Relaxed surfaces of BaCs6Cl8 (Fm-3m)

Miller indices refer to the conventional cell with roughly a = 13.9 Å. A slab's termination, or an adsorbate's site, needn't be the most stable one. Unless it was free, the lattice is the bulk crystal's, which may come from another functional.

A (100) slab (2 Ba, 16 Cl and 12 Cs atoms), relaxed in r2SCAN with the first 15 atoms held:
30
Lattice="9.8862 0 0 0 9.8862 0 0 0 27.2954" pbc="T T F"
Cs 4.943 0 12.115
Cl 2.775 2.775 12.115
Cl 7.111 2.775 12.115
Cs 0 4.943 12.115
Ba 4.943 4.943 12.115
Cl 2.775 7.111 12.115
Cl 7.111 7.111 12.115
Cl 4.943 4.943 15.181
Cl 4.943 0 15.61
Cs 2.472 2.472 15.61
Cs 7.415 2.472 15.61
Cl 0 4.943 15.61
Cs 2.472 7.415 15.61
Cs 7.415 7.415 15.61
Cl 0 0 16.04
Cl 0 0 8.27
Cl 4.943 0 8.679
Cs 2.407 2.407 8.684
Cs 7.479 2.407 8.684
Cl 0 4.943 8.679
Cs 2.407 7.479 8.684
Cs 7.479 7.479 8.684
Cl 4.943 4.943 9.019
Ba 0 0 19.008
Cs 4.943 0 19.126
Cl 2.132 2.132 19.069
Cl 7.754 2.132 19.069
Cs 0 4.943 19.126
Cl 2.132 7.754 19.069
Cl 7.754 7.754 19.069

A (110) slab (3 Ba, 24 Cl and 18 Cs atoms), relaxed in r2SCAN:
45
Lattice="9.8862 0 0 0 13.9813 0 0 0 31.2094" pbc="T T F"
Cs 2.37 3.236 8.35
Cs 2.37 10.745 8.35
Cl 2.228 0 8.505
Cl 7.608 0 8.554
Cs 5.004 0 10.639
Ba 9.762 0 10.563
Cl 4.718 3.654 10.633
Cl 4.718 10.328 10.633
Cl 0.15 3.085 10.742
Cl 0.15 10.896 10.742
Cs 5.121 6.991 10.883
Cl 2.113 0 12.779
Cl 7.704 0 12.853
Cs 7.413 3.456 13.005
Cs 7.413 10.525 13.005
Cs 2.478 3.414 13.254
Cs 2.478 10.567 13.254
Cl 2.89 6.991 13.43
Cl 7.239 6.991 13.435
Cs 9.857 0 15.605
Cl 9.788 3.514 15.605
Cl 5.05 3.941 15.605
Cs 0.094 6.991 15.605
Ba 5.056 6.991 15.605
Cl 5.05 10.041 15.605
Cl 9.788 10.467 15.605
Cl 2.89 6.991 17.779
Cl 7.239 6.991 17.774
Cs 2.478 3.414 17.956
Cs 2.478 10.567 17.956
Cs 7.413 3.456 18.205
Cs 7.413 10.525 18.205
Cl 2.113 0 18.43
Cl 7.704 0 18.356
Cs 5.121 6.991 20.326
Cl 0.15 3.085 20.467
Cl 0.15 10.896 20.467
Cs 5.004 0 20.57
Ba 9.762 0 20.647
Cl 4.718 3.654 20.576
Cl 4.718 10.328 20.576
Cl 2.228 0 22.705
Cl 7.608 0 22.656
Cs 2.37 3.236 22.859
Cs 2.37 10.745 22.859

A (311) slab (3 Ba, 24 Cl and 18 Cs atoms), relaxed in r2SCAN with the first 15 atoms held:
45
Lattice="9.8862 0 0 -4.9431 16.3945 0 0 0 28.6381" pbc="T T F"
Cl 0 10.25 12.406
Cs 0 4.471 13.071
Cs -2.472 12.668 13.071
Cs 2.472 12.668 13.071
Cl 4.943 15.087 13.736
Cl 0 14.904 14.125
Cl 2.168 6.982 14.254
Cl 7.718 6.982 14.254
Cs 2.472 0.745 15.179
Cs 7.415 0.745 15.179
Ba 0 8.942 15.179
Cs 4.943 8.942 15.179
Cl -2.168 10.903 16.103
Cl 2.168 10.903 16.103
Cl 0 2.981 16.233
Cl 0 1.727 8.342
Cs 4.943 12.327 8.836
Cs 2.419 3.949 9.024
Cs 7.467 3.949 9.024
Cl 4.943 6.247 9.371
Cl 0 6.09 9.929
Cl -2.778 14.445 10.063
Cl 2.778 14.445 10.063
Ba 0 0.077 10.928
Cs 2.525 8.102 11.104
Cs 7.361 8.102 11.104
Cs 0 16.267 11.085
Cl 4.943 10.509 11.639
Cl 2.247 2.002 11.775
Cl 7.639 2.002 11.775
Cl 4.943 2.832 16.512
Cs 2.492 5.183 17.453
Cs 7.394 5.183 17.453
Cs 0 13.413 17.557
Cl 0 7.637 17.922
Cl 4.943 7.613 18.192
Cl -2.118 15.972 18.311
Cl 2.118 15.972 18.311
Ba 4.943 1.556 19.287
Cs -2.416 9.584 19.393
Cs 2.416 9.584 19.393
Cs 0 1.267 19.46
Cl 2.653 3.239 20.147
Cl 7.233 3.239 20.147
Cl 0 11.513 20.294

A (210) slab (4 Ba, 32 Cl and 24 Cs atoms), relaxed in r2SCAN with the first 28 atoms held:
60
Lattice="13.9813 0 0 -6.9906 15.6315 0 0 0 27.8982" pbc="T T F"
Cl 3.925 3.126 11.7
Ba 6.991 3.126 11.7
Cl 10.056 3.126 11.7
Cs -3.495 10.942 11.7
Cs 3.495 10.942 11.7
Cl 0 10.75 12.085
Cl 6.991 5.868 13.072
Cs 3.495 6.253 13.264
Cs 10.486 6.253 13.264
Cl -3.495 14.068 13.264
Cs 0 14.068 13.264
Cl 3.495 14.068 13.264
Cs 6.991 14.068 13.264
Cl 0 6.637 13.456
Cl 6.991 1.755 14.443
Cs 3.495 1.563 14.827
Cs 10.486 1.563 14.827
Cl -3.066 9.379 14.827
Ba 0 9.379 14.827
Cl 3.066 9.379 14.827
Cl 0 1.371 15.211
Cl 0 12.121 16.198
Cs 0 4.689 16.39
Cl 3.495 4.689 16.39
Cs 6.991 4.689 16.39
Cl 10.486 4.689 16.39
Cs -3.495 12.505 16.39
Cs 3.495 12.505 16.39
Cl 0 5.083 8.328
Cs 3.322 4.803 8.727
Cs 10.66 4.803 8.727
Cl -4.067 12.629 8.656
Cl 4.067 12.629 8.656
Ba 6.991 12.761 8.774
Cl 6.991 4.637 9.019
Cs 0 7.888 10.115
Cl 6.991 15.369 10.062
Cl 3.528 7.798 10.234
Cl 10.454 7.798 10.234
Cs -3.403 15.611 10.171
Cs 3.403 15.611 10.171
Cs 6.991 7.783 10.277
Cl 6.991 0.356 10.439
Cl 6.991 11.162 11.258
Cl 6.991 12.942 16.686
Cl 0 8.012 17.6
Cs 3.613 7.847 17.833
Cs 10.368 7.847 17.833
Cl 2.999 0 17.879
Cl 10.982 0 17.879
Ba 0 0.108 17.883
Cl 6.991 7.746 18.007
Cl 0 2.753 19.32
Cs 3.722 2.906 19.391
Cs 10.259 2.906 19.391
Cs 6.991 10.735 19.36
Cl -3.48 10.824 19.368
Cl 3.48 10.824 19.368
Cs 0 10.963 19.41
Cl 6.991 3.233 19.456
